Relaxed surfaces of AlPt3 (P4/mbm)

Miller indices refer to the conventional cell with roughly a = 5.5 Å, c = 7.8 Å. A slab's termination, or an adsorbate's site, needn't be the most stable one. Unless it was free, the lattice is the bulk crystal's, which may come from another functional.

A (101) slab (8 Al and 24 Pt atoms), relaxed in RPBE:
32
Lattice="5.5429 0 0 0 9.7255 0 0 0 21.5916" pbc="T T F"
Pt 0.991 1.132 7.237
Pt 2.747 3.262 7.443
Al 5.458 3.415 7.442
Pt 1.326 5.754 7.383
Pt 4.13 5.792 7.356
Al 2.779 8.036 7.391
Pt 0.01 8.189 7.426
Pt 3.779 0.688 7.605
Pt 1.73 9.259 9.398
Al 0.009 6.559 9.515
Pt 5.512 1.74 9.67
Al 2.783 1.863 9.688
Pt 1.409 4.202 9.693
Pt 4.182 4.236 9.656
Pt 2.782 6.656 9.687
Pt 4.478 8.879 9.957
Pt 1.065 7.661 11.635
Pt 2.761 0.159 11.905
Pt 1.361 2.579 11.936
Pt 4.134 2.613 11.898
Al 2.76 4.952 11.904
Pt 0.031 5.075 11.921
Al 5.534 0.256 12.077
Pt 3.813 7.281 12.193
Pt 1.764 6.126 13.987
Al 0.085 3.4 14.15
Pt 2.796 3.553 14.149
Pt 1.413 1.023 14.235
Pt 4.216 1.061 14.209
Pt 5.533 8.351 14.165
Al 2.764 8.504 14.201
Pt 4.552 5.683 14.355

A (101) slab with O added as an adsorbate (8 Al, 1 O and 24 Pt atoms), relaxed in RPBE with the first 16 atoms held:
33
Lattice="5.5429 0 0 0 9.7255 0 0 0 21.5916" pbc="T T F"
Pt 0.991 1.132 5.987
Pt 1.326 5.754 6.133
Pt 4.13 5.792 6.106
Al 2.779 8.036 6.141
Pt 2.747 3.262 6.193
Al 5.458 3.415 6.192
Pt 0.01 8.189 6.176
Pt 3.779 0.688 6.355
Pt 1.73 9.259 8.148
Al 0.009 6.559 8.265
Pt 5.512 1.74 8.42
Al 2.783 1.863 8.438
Pt 1.409 4.202 8.443
Pt 4.182 4.236 8.406
Pt 2.782 6.656 8.437
Pt 4.478 8.879 8.707
Pt 1.054 7.701 10.411
Pt 1.384 2.595 10.649
Al 2.767 4.956 10.636
Pt 5.54 5.105 10.648
Pt 2.762 0.161 10.674
Pt 4.169 2.597 10.673
Al 5.493 0.261 10.848
Pt 3.776 7.304 10.979
Pt 1.733 6.068 12.723
Pt 1.348 1.071 12.937
Al 0.087 3.423 12.887
Pt 2.756 3.571 12.889
Pt 4.149 1.172 13.004
Pt 0.045 8.282 12.953
Al 2.617 8.458 13.03
Pt 4.528 5.649 13.112
O 3.965 9.051 14.104

A (101) slab with O added as an adsorbate (8 Al, 1 O and 24 Pt atoms), relaxed in RPBE with the first 16 atoms held:
33
Lattice="5.5429 0 0 0 9.7255 0 0 0 21.5916" pbc="T T F"
Pt 0.991 1.132 5.987
Pt 1.326 5.754 6.133
Pt 4.13 5.792 6.106
Al 2.779 8.036 6.141
Pt 2.747 3.262 6.193
Al 5.458 3.415 6.192
Pt 0.01 8.189 6.176
Pt 3.779 0.688 6.355
Pt 1.73 9.259 8.148
Al 0.009 6.559 8.265
Pt 5.512 1.74 8.42
Al 2.783 1.863 8.438
Pt 1.409 4.202 8.443
Pt 4.182 4.236 8.406
Pt 2.782 6.656 8.437
Pt 4.478 8.879 8.707
Pt 1.085 7.622 10.37
Pt 2.73 0.134 10.667
Pt 1.404 2.576 10.686
Pt 4.179 2.642 10.694
Al 2.784 4.926 10.689
Pt 0.075 5.059 10.689
Al 0.039 0.264 10.771
Pt 3.844 7.272 10.891
Pt 1.783 6.068 12.776
Pt 4.243 0.893 12.898
Pt 0.079 8.277 12.889
Al 2.811 8.412 12.934
Pt 1.45 0.931 13.029
Al 5.474 3.449 12.965
Pt 2.906 3.478 12.986
Pt 4.522 5.759 13.089
O 1.202 2.799 14.077

A (101) slab with CO added as an adsorbate (8 Al, 1 C, 1 O and 24 Pt atoms), relaxed in RPBE with the first 16 atoms held:
34
Lattice="5.5429 0 0 0 9.7255 0 0 0 21.5916" pbc="T T F"
Pt 0.991 1.132 5.987
Pt 1.326 5.754 6.133
Pt 4.13 5.792 6.106
Al 2.779 8.036 6.141
Pt 2.747 3.262 6.193
Al 5.458 3.415 6.192
Pt 0.01 8.189 6.176
Pt 3.779 0.688 6.355
Pt 1.73 9.259 8.148
Al 0.009 6.559 8.265
Pt 5.512 1.74 8.42
Al 2.783 1.863 8.438
Pt 1.409 4.202 8.443
Pt 4.182 4.236 8.406
Pt 2.782 6.656 8.437
Pt 4.478 8.879 8.707
Pt 1.034 7.651 10.384
Pt 4.114 2.6 10.632
Al 2.729 4.961 10.626
Pt 2.751 0.153 10.652
Pt 1.343 2.591 10.673
Al 5.517 0.264 10.823
Pt 5.483 5.064 10.76
Pt 3.804 7.27 10.968
Pt 1.742 6.151 12.69
Al 0.052 3.378 12.865
Pt 2.743 3.569 12.862
Pt 5.52 8.403 12.908
Al 2.74 8.53 12.931
Pt 1.398 1.043 12.971
Pt 4.189 1.09 12.959
Pt 4.556 5.706 13.312
C 4.384 5.696 15.168
O 4.324 5.671 16.324

A (101) slab with CO added as an adsorbate (8 Al, 1 C, 1 O and 24 Pt atoms), relaxed in RPBE with the first 16 atoms held:
34
Lattice="5.5429 0 0 0 9.7255 0 0 0 21.5916" pbc="T T F"
Pt 0.991 1.132 5.987
Pt 1.326 5.754 6.133
Pt 4.13 5.792 6.106
Al 2.779 8.036 6.141
Pt 2.747 3.262 6.193
Al 5.458 3.415 6.192
Pt 0.01 8.189 6.176
Pt 3.779 0.688 6.355
Pt 1.73 9.259 8.148
Al 0.009 6.559 8.265
Pt 5.512 1.74 8.42
Al 2.783 1.863 8.438
Pt 1.409 4.202 8.443
Pt 4.182 4.236 8.406
Pt 2.782 6.656 8.437
Pt 4.478 8.879 8.707
Pt 1.068 7.65 10.409
Pt 2.745 0.176 10.643
Pt 1.347 2.608 10.692
Pt 4.105 2.646 10.652
Al 2.724 4.969 10.685
Pt 0.016 5.093 10.695
Al 5.525 0.273 10.807
Pt 3.815 7.28 10.924
Pt 4.172 1.061 12.941
Al 5.538 3.369 12.854
Pt 1.687 6.132 12.857
Pt 5.483 8.353 12.91
Al 2.728 8.51 12.913
Pt 1.368 1.003 12.967
Pt 2.714 3.537 12.997
Pt 4.476 5.702 13.21
C 2.794 5.109 14.397
O 2.697 5.158 15.584
